Relaxed structures from a DFT study of pyridine adsorbed on β-Si3N4(0001) with 6.0 OH and 6.0 NH per nm²

They can include metastable forms and reference structures, such as a clean host or a free molecule. Learned potentials proposed many of the starting structures, and made any amorphous part.

A slab (C5H41N61O9Si45), relaxed in r2SCAN+rVV10 with the first 60 atoms held:
161
Lattice="13.1581 0 0 -6.5791 11.3953 0 0 0 27.5" pbc="T T F"
H 10.907 0.976 6
H 6.859 1.361 6
H 1.971 1.461 6
H 4.328 4.775 6
H 0.28 5.159 6
H 8.55 5.26 6
H -2.251 8.573 6
H 6.859 8.958 6
H 1.971 9.058 6
H 4.546 1.866 6.36
H -0.657 2.727 6.36
H 9.268 3.005 6.359
H -2.033 5.664 6.36
H 5.922 6.525 6.36
H 2.69 6.803 6.359
H 4.546 9.463 6.36
H -0.657 10.323 6.36
H -3.89 10.602 6.359
N 8.772 0 7.197
Si 10.487 0.212 7.197
Si 7.731 1.378 7.197
Si 1.52 2.207 7.197
N -0.203 2.392 7.197
N 4.609 2.426 7.197
N 8.752 2.779 7.197
N 2.193 3.798 7.197
Si 3.908 4.011 7.197
Si 1.152 5.177 7.197
Si 8.099 6.006 7.197
N -1.97 6.225 7.197
N 6.376 6.19 7.197
N 2.173 6.577 7.197
N -4.386 7.597 7.197
Si -2.672 7.809 7.197
Si 7.731 8.975 7.197
Si 1.52 9.804 7.197
N -0.203 9.989 7.197
N 4.609 10.023 7.197
N -4.406 10.375 7.197
N 4.386 0 8.649
N 10.985 1.02 8.649
N 1.97 1.372 8.649
N 6.782 1.406 8.649
Si 5.059 1.591 8.649
Si -1.152 2.42 8.649
Si 9.251 3.586 8.649
N -2.193 3.798 8.649
N 4.406 4.818 8.649
N 0.203 5.205 8.649
N 8.549 5.171 8.649
Si -1.52 5.39 8.649
Si 5.427 6.218 8.649
Si 2.672 7.384 8.649
N 4.386 7.597 8.649
N -2.173 8.617 8.649
N 1.97 8.969 8.649
N 6.782 9.003 8.649
Si 5.059 9.188 8.649
Si -1.152 10.017 8.649
Si -3.908 11.183 8.649
N 8.768 0 10.12
Si 10.488 0.202 10.097
Si 7.738 1.391 10.099
Si 1.504 2.209 10.098
N -0.221 2.398 10.1
N 4.609 2.407 10.1
N 8.762 2.793 10.099
N 2.193 3.799 10.123
Si 3.914 3.998 10.099
Si 1.163 5.192 10.098
Si 8.085 6.007 10.097
N -1.961 6.208 10.101
N 6.36 6.192 10.098
N 2.188 6.592 10.102
N -4.381 7.593 10.114
Si -2.663 7.796 10.097
Si 7.74 8.979 10.099
Si 1.505 9.805 10.102
N -0.221 9.997 10.099
N 4.615 10.011 10.099
N -4.396 10.385 10.101
N 10.964 1.021 11.54
N 1.938 1.373 11.55
N 6.794 1.432 11.55
N 8.522 5.173 11.548
N -2.155 8.592 11.547
N 6.802 8.994 11.547
Si 5.072 1.584 11.562
Si -1.172 2.407 11.558
Si 9.245 3.604 11.561
N 4.42 4.791 11.551
N 0.224 5.228 11.552
Si -1.496 5.388 11.563
Si 5.417 6.208 11.562
Si 2.673 7.41 11.566
N 1.941 8.974 11.555
Si 5.083 9.191 11.564
Si -1.16 10.006 11.563
Si -3.924 11.194 11.569
N -2.193 3.805 11.664
N 4.392 7.598 11.653
N -2.201 11.392 11.668
N 4.578 10.081 12.92
Si 10.466 0.224 13.009
Si 7.725 1.364 13.018
Si 1.532 2.22 13.012
N -0.173 2.422 12.969
N 4.56 2.439 12.97
N 8.755 2.739 12.972
Si 3.891 4.021 13.016
Si 1.158 5.163 13.017
Si 8.119 6.018 13.012
N -2 6.242 12.975
N 6.414 6.219 12.971
N 2.188 6.533 12.97
Si -2.682 7.817 13.007
Si 7.71 8.942 13.023
Si 1.552 9.814 13.031
N -0.162 10.026 12.966
N -4.417 10.325 12.983
N 2.193 3.799 13.149
N -4.372 7.593 13.125
N 8.767 0.011 13.155
H 4.081 1.819 13.623
H 9.531 2.636 13.626
H -0.472 3.15 13.618
H -2.484 5.622 13.625
H 2.953 6.456 13.639
H 6.111 6.934 13.634
H -3.627 10.217 13.62
H -0.463 10.748 13.62
H 4.681 9.568 13.787
H 1.874 0.43 14.208
H 11.856 1.412 14.183
H 5.999 1.968 14.21
H 8.459 4.234 14.226
H 5.27 5.208 14.224
H -0.563 5.756 14.221
H -1.307 9.022 14.201
O 10.947 1.088 14.316
O 6.736 1.342 14.318
O 2.057 1.381 14.311
O 4.36 4.881 14.322
O 0.173 5.128 14.32
O 8.643 5.185 14.317
H 1.843 8.035 14.262
O -2.217 8.692 14.312
O 6.693 8.859 14.282
O 2.009 8.985 14.353
H 6.922 9.415 15.105
H -3.877 9.513 16.227
N -5.729 10.42 16.258
H 12.234 0.068 16.368
C -4.439 10.364 16.603
C 0.114 0.056 16.683
C -3.832 11.339 17.38
C 0.64 1.073 17.465
H -2.781 11.259 17.625
C 1.982 1.017 17.815
H 0.011 1.896 17.777
H 2.427 1.804 18.41

A slab (C5H41N61O9Si45), relaxed in r2SCAN+rVV10 with the first 60 atoms held:
161
Lattice="13.1581 0 0 -6.5791 11.3953 0 0 0 27.5" pbc="T T F"
H 10.907 0.976 6
H 6.859 1.361 6
H 1.971 1.461 6
H 4.328 4.775 6
H 0.28 5.159 6
H 8.55 5.26 6
H -2.251 8.573 6
H 6.859 8.958 6
H 1.971 9.058 6
H 4.546 1.866 6.36
H -0.657 2.727 6.36
H 9.268 3.005 6.359
H -2.033 5.664 6.36
H 5.922 6.525 6.36
H 2.69 6.803 6.359
H 4.546 9.463 6.36
H -0.657 10.323 6.36
H -3.89 10.602 6.359
N 8.772 0 7.197
Si 10.487 0.212 7.197
Si 7.731 1.378 7.197
Si 1.52 2.207 7.197
N -0.203 2.392 7.197
N 4.609 2.426 7.197
N 8.752 2.779 7.197
N 2.193 3.798 7.197
Si 3.908 4.011 7.197
Si 1.152 5.177 7.197
Si 8.099 6.006 7.197
N -1.97 6.225 7.197
N 6.376 6.19 7.197
N 2.173 6.577 7.197
N -4.386 7.597 7.197
Si -2.672 7.809 7.197
Si 7.731 8.975 7.197
Si 1.52 9.804 7.197
N -0.203 9.989 7.197
N 4.609 10.023 7.197
N -4.406 10.375 7.197
N 4.386 0 8.649
N 10.985 1.02 8.649
N 1.97 1.372 8.649
N 6.782 1.406 8.649
Si 5.059 1.591 8.649
Si -1.152 2.42 8.649
Si 9.251 3.586 8.649
N -2.193 3.798 8.649
N 4.406 4.818 8.649
N 0.203 5.205 8.649
N 8.549 5.171 8.649
Si -1.52 5.39 8.649
Si 5.427 6.218 8.649
Si 2.672 7.384 8.649
N 4.386 7.597 8.649
N -2.173 8.617 8.649
N 1.97 8.969 8.649
N 6.782 9.003 8.649
Si 5.059 9.188 8.649
Si -1.152 10.017 8.649
Si -3.908 11.183 8.649
N 8.768 0 10.12
Si 10.488 0.202 10.097
Si 7.738 1.391 10.099
Si 1.504 2.209 10.097
N -0.221 2.399 10.1
N 4.609 2.407 10.1
N 8.762 2.793 10.099
N 2.193 3.799 10.123
Si 3.914 3.998 10.099
Si 1.163 5.192 10.098
Si 8.085 6.007 10.097
N -1.962 6.208 10.101
N 6.36 6.191 10.098
N 2.188 6.592 10.102
N -4.381 7.593 10.114
Si -2.663 7.796 10.097
Si 7.74 8.979 10.099
Si 1.505 9.805 10.102
N -0.221 9.998 10.099
N 4.615 10.011 10.099
N -4.396 10.385 10.101
N 10.965 1.021 11.54
N 1.937 1.373 11.55
N 8.523 5.173 11.548
N -2.155 8.592 11.547
N 6.802 8.994 11.547
N 6.794 1.432 11.55
Si 5.072 1.584 11.562
Si -1.171 2.407 11.558
Si 9.245 3.604 11.561
N 4.42 4.791 11.551
N 0.224 5.229 11.552
Si -1.496 5.388 11.563
Si 5.417 6.207 11.562
Si 2.673 7.41 11.566
N 1.941 8.974 11.555
Si 5.083 9.191 11.564
Si -1.16 10.006 11.563
Si -3.924 11.194 11.568
N -2.193 3.804 11.663
N 4.392 7.597 11.654
N -2.201 11.392 11.668
N 4.576 10.08 12.92
Si 10.466 0.224 13.009
Si 7.725 1.365 13.018
Si 1.533 2.22 13.012
N -0.173 2.422 12.969
N 4.559 2.439 12.97
N 8.756 2.74 12.972
Si 3.892 4.021 13.016
Si 1.158 5.164 13.017
Si 8.119 6.018 13.012
N -2.001 6.241 12.974
N 6.414 6.218 12.971
N 2.188 6.533 12.97
Si -2.682 7.817 13.007
Si 7.71 8.943 13.024
Si 1.551 9.815 13.031
N -0.162 10.026 12.967
N -4.417 10.326 12.984
N 2.193 3.799 13.15
N -4.372 7.594 13.126
N 8.766 0.012 13.156
H 4.08 1.819 13.622
H 9.532 2.635 13.625
H -0.471 3.151 13.618
H -2.485 5.621 13.624
H 2.953 6.456 13.639
H 6.111 6.934 13.633
H -3.626 10.216 13.619
H -0.463 10.75 13.62
H 4.668 9.564 13.786
H 1.879 0.428 14.204
H 11.857 1.413 14.18
H 5.998 1.968 14.208
H 8.461 4.234 14.224
H 5.271 5.209 14.223
H -0.562 5.756 14.223
H -1.306 9.023 14.199
O 10.949 1.088 14.316
O 6.735 1.343 14.318
O 2.06 1.38 14.309
O 4.361 4.881 14.322
O 0.173 5.127 14.321
O 8.643 5.184 14.317
H 1.844 8.035 14.261
O -2.215 8.691 14.312
O 6.691 8.856 14.281
O 2.009 8.986 14.353
H 6.895 9.431 15.097
H -3.941 9.422 16.175
N -5.738 10.43 16.252
H 12.289 0.174 16.41
C -4.445 10.3 16.567
C 0.175 0.103 16.7
C -3.766 11.235 17.333
C 0.776 1.084 17.474
H -2.716 11.094 17.553
C 2.12 0.952 17.79
H 0.202 1.941 17.803
H 2.624 1.71 18.378

A slab (C5H41N61O9Si45), relaxed in r2SCAN+rVV10 with the first 60 atoms held:
161
Lattice="13.1581 0 0 -6.5791 11.3953 0 0 0 27.5" pbc="T T F"
H 10.907 0.976 6
H 6.859 1.361 6
H 1.971 1.461 6
H 4.328 4.775 6
H 0.28 5.159 6
H 8.55 5.26 6
H -2.251 8.573 6
H 6.859 8.958 6
H 1.971 9.058 6
H 4.546 1.866 6.36
H -0.657 2.727 6.36
H 9.268 3.005 6.359
H -2.033 5.664 6.36
H 5.922 6.525 6.36
H 2.69 6.803 6.359
H 4.546 9.463 6.36
H -0.657 10.323 6.36
H -3.89 10.602 6.359
N 8.772 0 7.197
Si 10.487 0.212 7.197
Si 7.731 1.378 7.197
Si 1.52 2.207 7.197
N -0.203 2.392 7.197
N 4.609 2.426 7.197
N 8.752 2.779 7.197
N 2.193 3.798 7.197
Si 3.908 4.011 7.197
Si 1.152 5.177 7.197
Si 8.099 6.006 7.197
N -1.97 6.225 7.197
N 6.376 6.19 7.197
N 2.173 6.577 7.197
N -4.386 7.597 7.197
Si -2.672 7.809 7.197
Si 7.731 8.975 7.197
Si 1.52 9.804 7.197
N -0.203 9.989 7.197
N 4.609 10.023 7.197
N -4.406 10.375 7.197
N 4.386 0 8.649
N 10.985 1.02 8.649
N 1.97 1.372 8.649
N 6.782 1.406 8.649
Si 5.059 1.591 8.649
Si -1.152 2.42 8.649
Si 9.251 3.586 8.649
N -2.193 3.798 8.649
N 4.406 4.818 8.649
N 0.203 5.205 8.649
N 8.549 5.171 8.649
Si -1.52 5.39 8.649
Si 5.427 6.218 8.649
Si 2.672 7.384 8.649
N 4.386 7.597 8.649
N -2.173 8.617 8.649
N 1.97 8.969 8.649
N 6.782 9.003 8.649
Si 5.059 9.188 8.649
Si -1.152 10.017 8.649
Si -3.908 11.183 8.649
N 8.772 0.003 10.112
Si 10.491 0.2 10.096
Si 7.739 1.39 10.096
Si 1.506 2.208 10.099
N -0.22 2.396 10.099
N 4.609 2.406 10.098
N 8.763 2.793 10.1
N 2.194 3.797 10.122
Si 3.914 3.996 10.099
Si 1.161 5.188 10.096
Si 8.081 6.008 10.099
N -1.968 6.207 10.099
N 6.356 6.197 10.102
N 2.182 6.591 10.099
N -4.387 7.597 10.123
Si -2.666 7.796 10.099
Si 7.739 8.988 10.098
Si 1.509 9.807 10.103
N -0.219 9.99 10.104
N 4.614 10.007 10.098
N -4.391 10.387 10.1
N 10.997 0.997 11.544
N 6.795 1.43 11.544
N 0.213 5.205 11.541
N 1.943 1.371 11.551
Si 5.075 1.584 11.56
Si -1.165 2.406 11.56
Si 9.24 3.605 11.563
N 4.417 4.79 11.551
N 8.517 5.176 11.552
Si -1.503 5.381 11.559
Si 5.406 6.206 11.564
Si 2.657 7.404 11.567
N -2.162 8.587 11.554
N 1.954 8.982 11.557
N 6.798 9.028 11.55
Si 5.075 9.185 11.56
Si -1.155 9.994 11.572
Si -3.909 11.198 11.563
N 10.96 3.796 11.662
N 4.382 7.6 11.661
N -2.187 11.387 11.667
N 2.148 6.525 12.935
Si 10.463 0.226 13.006
Si 7.728 1.359 13.007
Si 1.535 2.213 13.018
N -0.169 2.418 12.969
N 4.555 2.438 12.961
N 8.75 2.741 12.973
Si 3.887 4.023 13.02
Si 1.149 5.156 13.007
Si 8.107 6.017 13.018
N -2.017 6.235 12.969
N 6.405 6.224 12.97
Si -2.69 7.814 13.019
Si 7.73 8.957 13.016
Si 1.548 9.8 13.04
N -0.162 9.993 12.989
N 4.572 10.045 12.969
N -4.394 10.327 12.971
N 8.768 0.007 13.109
N 2.188 3.794 13.158
N 8.768 7.596 13.156
H 4.093 1.817 13.624
H 9.525 2.635 13.627
H -0.47 3.14 13.623
H -2.49 5.611 13.622
H 6.092 6.933 13.634
H 4.057 9.431 13.602
H -3.62 10.228 13.628
H -0.461 10.718 13.642
H 2.746 6.642 13.748
H 1.868 0.424 14.23
H 11.837 1.409 14.225
H 6.012 1.953 14.223
H 8.445 4.229 14.226
H 5.29 5.179 14.229
H -0.575 5.758 14.197
H -1.31 8.993 14.23
H 5.993 9.565 14.17
O 10.922 1.094 14.312
O 6.743 1.319 14.31
O 2.047 1.375 14.324
O 4.384 4.846 14.332
O 0.153 5.121 14.307
O 8.622 5.18 14.323
O -2.225 8.677 14.324
O 6.734 8.946 14.314
O 2.163 9.111 14.359
H 2.087 8.253 14.849
H 4.331 8.442 15.71
N 2.8 7.091 15.971
C 4.048 7.515 16.198
H 1.395 5.634 16.341
C 2.401 5.964 16.568
C 4.946 6.839 17.008
H 5.949 7.224 17.14
C 3.225 5.231 17.41
C 4.522 5.672 17.629
H 2.855 4.321 17.866
H 5.194 5.112 18.268

A slab (C5H41N61O9Si45), relaxed in r2SCAN+rVV10 with the first 60 atoms held:
161
Lattice="13.1581 0 0 -6.5791 11.3953 0 0 0 27.5" pbc="T T F"
H 10.907 0.976 6
H 6.859 1.361 6
H 1.971 1.461 6
H 4.328 4.775 6
H 0.28 5.159 6
H 8.55 5.26 6
H -2.251 8.573 6
H 6.859 8.958 6
H 1.971 9.058 6
H 4.546 1.866 6.36
H -0.657 2.727 6.36
H 9.268 3.005 6.359
H -2.033 5.664 6.36
H 5.922 6.525 6.36
H 2.69 6.803 6.359
H 4.546 9.463 6.36
H -0.657 10.323 6.36
H -3.89 10.602 6.359
N 8.772 0 7.197
Si 10.487 0.212 7.197
Si 7.731 1.378 7.197
Si 1.52 2.207 7.197
N -0.203 2.392 7.197
N 4.609 2.426 7.197
N 8.752 2.779 7.197
N 2.193 3.798 7.197
Si 3.908 4.011 7.197
Si 1.152 5.177 7.197
Si 8.099 6.006 7.197
N -1.97 6.225 7.197
N 6.376 6.19 7.197
N 2.173 6.577 7.197
N -4.386 7.597 7.197
Si -2.672 7.809 7.197
Si 7.731 8.975 7.197
Si 1.52 9.804 7.197
N -0.203 9.989 7.197
N 4.609 10.023 7.197
N -4.406 10.375 7.197
N 4.386 0 8.649
N 10.985 1.02 8.649
N 1.97 1.372 8.649
N 6.782 1.406 8.649
Si 5.059 1.591 8.649
Si -1.152 2.42 8.649
Si 9.251 3.586 8.649
N -2.193 3.798 8.649
N 4.406 4.818 8.649
N 0.203 5.205 8.649
N 8.549 5.171 8.649
Si -1.52 5.39 8.649
Si 5.427 6.218 8.649
Si 2.672 7.384 8.649
N 4.386 7.597 8.649
N -2.173 8.617 8.649
N 1.97 8.969 8.649
N 6.782 9.003 8.649
Si 5.059 9.188 8.649
Si -1.152 10.017 8.649
Si -3.908 11.183 8.649
Si 10.494 0.2 10.102
Si 7.738 1.385 10.097
Si 1.5 2.21 10.098
N -0.224 2.399 10.102
N 4.614 2.408 10.1
N 8.76 2.79 10.101
N 2.193 3.798 10.123
Si 3.914 3.996 10.099
Si 1.161 5.189 10.098
Si 8.088 6.011 10.102
N -1.964 6.212 10.096
N 6.361 6.194 10.101
N 2.19 6.587 10.099
N -4.386 7.602 10.119
Si -2.666 7.798 10.095
Si 7.738 8.99 10.098
Si 1.506 9.805 10.098
N -0.22 9.99 10.098
N 4.614 10.006 10.099
N -4.396 10.391 10.101
N 2.196 11.392 10.117
N 6.792 1.38 11.539
N -2.162 8.594 11.545
N 1.941 8.967 11.549
N 10.993 0.997 11.555
N 1.938 1.379 11.552
Si 5.082 1.582 11.559
Si -1.175 2.411 11.566
Si 9.233 3.605 11.568
N 4.416 4.793 11.551
N 0.221 5.233 11.551
N 8.54 5.192 11.554
Si -1.502 5.386 11.555
Si 5.42 6.201 11.565
Si 2.67 7.401 11.561
N 6.797 9.029 11.551
Si 5.074 9.188 11.564
Si -1.164 10.006 11.559
Si -3.917 11.206 11.562
N -2.198 3.806 11.653
N 4.391 7.595 11.665
N -2.199 11.394 11.662
N 8.702 2.737 12.928
Si 10.464 0.238 13.032
Si 7.729 1.358 13.012
Si 1.53 2.222 13.018
N -0.171 2.43 12.968
N 4.567 2.442 12.962
Si 3.893 4.017 13.016
Si 1.153 5.161 13.017
Si 8.126 6.003 13.03
N -2.008 6.245 12.967
N 6.419 6.215 12.974
N 2.188 6.53 12.97
Si -2.688 7.824 13.008
Si 7.731 8.961 13.012
Si 1.536 9.811 13.016
N -0.171 10.014 12.972
N 4.56 10.044 12.967
N -4.401 10.338 12.973
N 2.188 11.389 13.148
N 2.192 3.801 13.158
N -4.386 7.606 13.151
H 4.118 1.818 13.632
H -0.491 3.129 13.637
H -2.508 5.609 13.589
H 2.966 6.428 13.622
H 6.109 6.933 13.628
H 4.088 9.423 13.624
H -3.619 10.232 13.62
H -0.461 10.75 13.616
H 9 3.144 13.808
H 1.871 0.428 14.209
H 5.284 5.182 14.227
H -0.583 5.777 14.169
H 1.875 8.014 14.208
H -1.299 9.032 14.176
H 6.007 9.554 14.217
O 6.752 1.313 14.322
O 2.043 1.379 14.32
H 11.867 1.373 14.256
H 6.053 1.982 14.267
O 4.363 4.882 14.319
O 8.661 5.143 14.298
O 0.158 5.159 14.316
O -2.208 8.701 14.301
O 6.75 8.934 14.323
O 2.047 8.966 14.317
O 10.96 1.045 14.354
H 8.959 5.669 15.124
H -1.889 5.227 16.275
N -3.495 6.52 16.286
H 8.17 7.935 16.367
C -2.246 6.19 16.629
C -3.983 7.693 16.695
C -1.434 7.017 17.386
C -3.248 8.574 17.472
H -0.423 6.713 17.624
C -1.948 8.233 17.817
H -3.683 9.516 17.78
H -1.339 8.909 18.406

A slab (C5H41N61O9Si45), relaxed in r2SCAN+rVV10 with the first 60 atoms held:
161
Lattice="13.1581 0 0 -6.5791 11.3953 0 0 0 27.5" pbc="T T F"
H 10.907 0.976 6
H 6.859 1.361 6
H 1.971 1.461 6
H 4.328 4.775 6
H 0.28 5.159 6
H 8.55 5.26 6
H -2.251 8.573 6
H 6.859 8.958 6
H 1.971 9.058 6
H 4.546 1.866 6.36
H -0.657 2.727 6.36
H 9.268 3.005 6.359
H -2.033 5.664 6.36
H 5.922 6.525 6.36
H 2.69 6.803 6.359
H 4.546 9.463 6.36
H -0.657 10.323 6.36
H -3.89 10.602 6.359
N 8.772 0 7.197
Si 10.487 0.212 7.197
Si 7.731 1.378 7.197
Si 1.52 2.207 7.197
N -0.203 2.392 7.197
N 4.609 2.426 7.197
N 8.752 2.779 7.197
N 2.193 3.798 7.197
Si 3.908 4.011 7.197
Si 1.152 5.177 7.197
Si 8.099 6.006 7.197
N -1.97 6.225 7.197
N 6.376 6.19 7.197
N 2.173 6.577 7.197
N -4.386 7.597 7.197
Si -2.672 7.809 7.197
Si 7.731 8.975 7.197
Si 1.52 9.804 7.197
N -0.203 9.989 7.197
N 4.609 10.023 7.197
N -4.406 10.375 7.197
N 4.386 0 8.649
N 10.985 1.02 8.649
N 1.97 1.372 8.649
N 6.782 1.406 8.649
Si 5.059 1.591 8.649
Si -1.152 2.42 8.649
Si 9.251 3.586 8.649
N -2.193 3.798 8.649
N 4.406 4.818 8.649
N 0.203 5.205 8.649
N 8.549 5.171 8.649
Si -1.52 5.39 8.649
Si 5.427 6.218 8.649
Si 2.672 7.384 8.649
N 4.386 7.597 8.649
N -2.173 8.617 8.649
N 1.97 8.969 8.649
N 6.782 9.003 8.649
Si 5.059 9.188 8.649
Si -1.152 10.017 8.649
Si -3.908 11.183 8.649
N 8.772 0.001 10.121
Si 10.492 0.199 10.098
Si 7.74 1.393 10.1
Si 1.503 2.209 10.099
N -0.222 2.397 10.101
N 4.615 2.407 10.102
N 8.765 2.793 10.103
N 2.193 3.797 10.118
Si 3.913 3.995 10.097
Si 1.161 5.188 10.097
Si 8.084 6.007 10.099
N -1.965 6.208 10.1
N 6.358 6.195 10.098
N 2.185 6.589 10.098
N -4.386 7.597 10.12
Si -2.666 7.795 10.099
Si 7.74 8.988 10.098
Si 1.503 9.807 10.098
N -0.223 9.994 10.101
N 4.612 10.006 10.097
N -4.392 10.389 10.101
N 10.998 0.992 11.55
N 4.416 4.791 11.548
N 0.222 5.227 11.55
N 1.938 8.973 11.549
N 6.798 9.029 11.548
N 1.938 1.376 11.552
N 6.805 1.43 11.555
Si 5.084 1.587 11.566
Si -1.168 2.407 11.563
Si 9.244 3.606 11.571
N 8.518 5.175 11.554
Si -1.5 5.386 11.564
Si 5.41 6.204 11.557
Si 2.664 7.405 11.559
N -2.164 8.589 11.553
Si 5.077 9.182 11.558
Si -1.167 10 11.565
Si -3.914 11.204 11.564
N 4.386 0.001 11.664
N -2.193 3.8 11.655
N 4.383 7.597 11.651
Si 10.47 0.215 13.015
Si 7.74 1.365 13.024
Si 1.531 2.221 13.019
N -0.173 2.428 12.973
N 4.568 2.443 12.971
N 8.768 2.736 12.977
Si 3.892 4.019 13.015
Si 1.158 5.161 13.013
Si 8.101 6.018 13.016
N -2.015 6.237 12.968
N 6.4 6.228 12.962
N 2.186 6.534 12.966
Si -2.693 7.81 13.017
Si 7.728 8.96 13.015
Si 1.533 9.813 13.018
N -0.171 10.016 12.974
N 4.56 10.03 12.963
N -4.401 10.334 12.972
N 2.195 3.798 13.14
N 8.766 7.6 13.143
N 2.193 11.393 13.149
H 4.103 1.822 13.633
H -0.484 3.14 13.637
H -2.438 5.606 13.649
H 2.957 6.439 13.626
H 6.094 6.94 13.625
H 4.091 9.409 13.622
H -3.627 10.234 13.629
H -0.471 10.737 13.63
H 9.51 2.7 13.678
H 1.868 0.436 14.234
H 11.859 1.415 14.179
H 6.027 1.963 14.246
H 5.266 5.201 14.243
H 1.87 8.026 14.231
H -1.316 8.994 14.236
H 6.011 9.561 14.229
O 10.963 1.058 14.316
O 6.752 1.321 14.322
O 2.049 1.386 14.323
O 4.35 4.888 14.319
O 0.206 5.119 14.331
O 8.594 5.232 14.347
H -0.529 5.749 14.314
O -2.23 8.676 14.325
O 6.744 8.929 14.317
O 2.053 8.976 14.319
H 8.485 4.272 14.351
H -3.042 5.979 15.949
N -2.275 4.07 16.003
H 11.76 2.227 16.262
C -2.26 5.356 16.372
C -1.347 3.274 16.543
C -1.324 5.894 17.246
C -0.368 3.718 17.422
H -1.364 6.947 17.496
H 0.365 3.024 17.812
C -0.351 5.059 17.775
H 0.403 5.445 18.45

A slab (C5H41N61O9Si45), relaxed in r2SCAN+rVV10 with the first 60 atoms held:
161
Lattice="13.1581 0 0 -6.5791 11.3953 0 0 0 27.5" pbc="T T F"
H 10.907 0.976 6
H 6.859 1.361 6
H 1.971 1.461 6
H 4.328 4.775 6
H 0.28 5.159 6
H 8.55 5.26 6
H -2.251 8.573 6
H 6.859 8.958 6
H 1.971 9.058 6
H 4.546 1.866 6.36
H -0.657 2.727 6.36
H 9.268 3.005 6.359
H -2.033 5.664 6.36
H 5.922 6.525 6.36
H 2.69 6.803 6.359
H 4.546 9.463 6.36
H -0.657 10.323 6.36
H -3.89 10.602 6.359
N 8.772 0 7.197
Si 10.487 0.212 7.197
Si 7.731 1.378 7.197
Si 1.52 2.207 7.197
N -0.203 2.392 7.197
N 4.609 2.426 7.197
N 8.752 2.779 7.197
N 2.193 3.798 7.197
Si 3.908 4.011 7.197
Si 1.152 5.177 7.197
Si 8.099 6.006 7.197
N -1.97 6.225 7.197
N 6.376 6.19 7.197
N 2.173 6.577 7.197
N -4.386 7.597 7.197
Si -2.672 7.809 7.197
Si 7.731 8.975 7.197
Si 1.52 9.804 7.197
N -0.203 9.989 7.197
N 4.609 10.023 7.197
N -4.406 10.375 7.197
N 4.386 0 8.649
N 10.985 1.02 8.649
N 1.97 1.372 8.649
N 6.782 1.406 8.649
Si 5.059 1.591 8.649
Si -1.152 2.42 8.649
Si 9.251 3.586 8.649
N -2.193 3.798 8.649
N 4.406 4.818 8.649
N 0.203 5.205 8.649
N 8.549 5.171 8.649
Si -1.52 5.39 8.649
Si 5.427 6.218 8.649
Si 2.672 7.384 8.649
N 4.386 7.597 8.649
N -2.173 8.617 8.649
N 1.97 8.969 8.649
N 6.782 9.003 8.649
Si 5.059 9.188 8.649
Si -1.152 10.017 8.649
Si -3.908 11.183 8.649
N 8.773 -0.001 10.122
Si 10.493 0.198 10.099
Si 7.74 1.389 10.097
Si 1.502 2.21 10.099
N -0.223 2.399 10.102
N 4.611 2.408 10.099
N 8.761 2.793 10.099
N 2.192 3.799 10.123
Si 3.913 3.997 10.099
Si 1.16 5.189 10.098
Si 8.088 6.009 10.104
N -1.965 6.209 10.098
N 6.359 6.192 10.103
N 2.188 6.588 10.1
N -4.386 7.599 10.112
Si -2.667 7.797 10.096
Si 7.739 8.987 10.096
Si 1.506 9.805 10.099
N -0.22 9.993 10.098
N 4.609 10.003 10.098
N -4.395 10.39 10.1
N 6.793 1.406 11.541
N -2.162 8.595 11.544
N 6.795 9.027 11.544
N 10.997 0.992 11.551
N 1.938 1.377 11.552
Si 5.076 1.583 11.559
Si -1.173 2.408 11.565
Si 9.236 3.606 11.567
N 4.417 4.788 11.554
N 0.219 5.229 11.55
N 8.532 5.184 11.557
Si -1.504 5.386 11.56
Si 5.423 6.196 11.572
Si 2.67 7.4 11.563
N 1.943 8.968 11.551
Si 5.075 9.181 11.56
Si -1.165 10.003 11.56
Si -3.918 11.202 11.563
N 10.961 3.802 11.662
N 4.392 7.589 11.667
N -2.198 11.393 11.662
N 8.727 2.727 12.935
Si 10.467 0.224 13.02
Si 7.729 1.358 13.007
Si 1.528 2.218 13.018
N -0.174 2.426 12.971
N 4.561 2.437 12.968
Si 3.889 4.015 13.018
Si 1.151 5.159 13.016
Si 8.126 6.002 13.04
N -2.006 6.248 12.969
N 6.417 6.196 12.988
N 2.184 6.528 12.97
Si -2.696 7.823 13.007
Si 7.728 8.956 13.007
Si 1.535 9.81 13.018
N -0.169 10.014 12.969
N 4.555 10.035 12.961
N -4.408 10.337 12.973
N -4.39 7.604 13.109
N 2.189 3.798 13.155
N 2.189 11.391 13.159
H 4.091 1.813 13.624
H -0.486 3.134 13.635
H -2.519 5.633 13.603
H 2.958 6.431 13.628
H 6.117 6.92 13.642
H 4.092 9.413 13.623
H -3.633 10.232 13.627
H -0.472 10.735 13.624
H 9.325 2.844 13.749
H 1.868 0.429 14.223
H 11.872 1.383 14.222
H 6.009 1.961 14.206
H 5.268 5.193 14.233
H -0.586 5.765 14.171
H 1.867 8.022 14.231
H -1.321 9.004 14.228
H 6.012 9.551 14.224
O 10.966 1.048 14.331
O 6.734 1.321 14.309
O 2.044 1.381 14.323
O 4.352 4.879 14.324
O 0.156 5.147 14.314
O -2.237 8.691 14.313
O 6.743 8.917 14.31
O 2.047 8.972 14.324
O 8.738 5.313 14.36
H 8.655 4.455 14.847
H -2.286 4.683 15.736
N 9.376 3.289 15.976
C 10.613 3.742 16.21
H 8.007 1.794 16.328
C 9.006 2.146 16.56
C -1.63 3.076 17.009
H -0.636 3.483 17.146
C 9.847 1.422 17.391
C 11.133 1.891 17.615
H 9.5 0.498 17.835
H 11.82 1.339 18.244
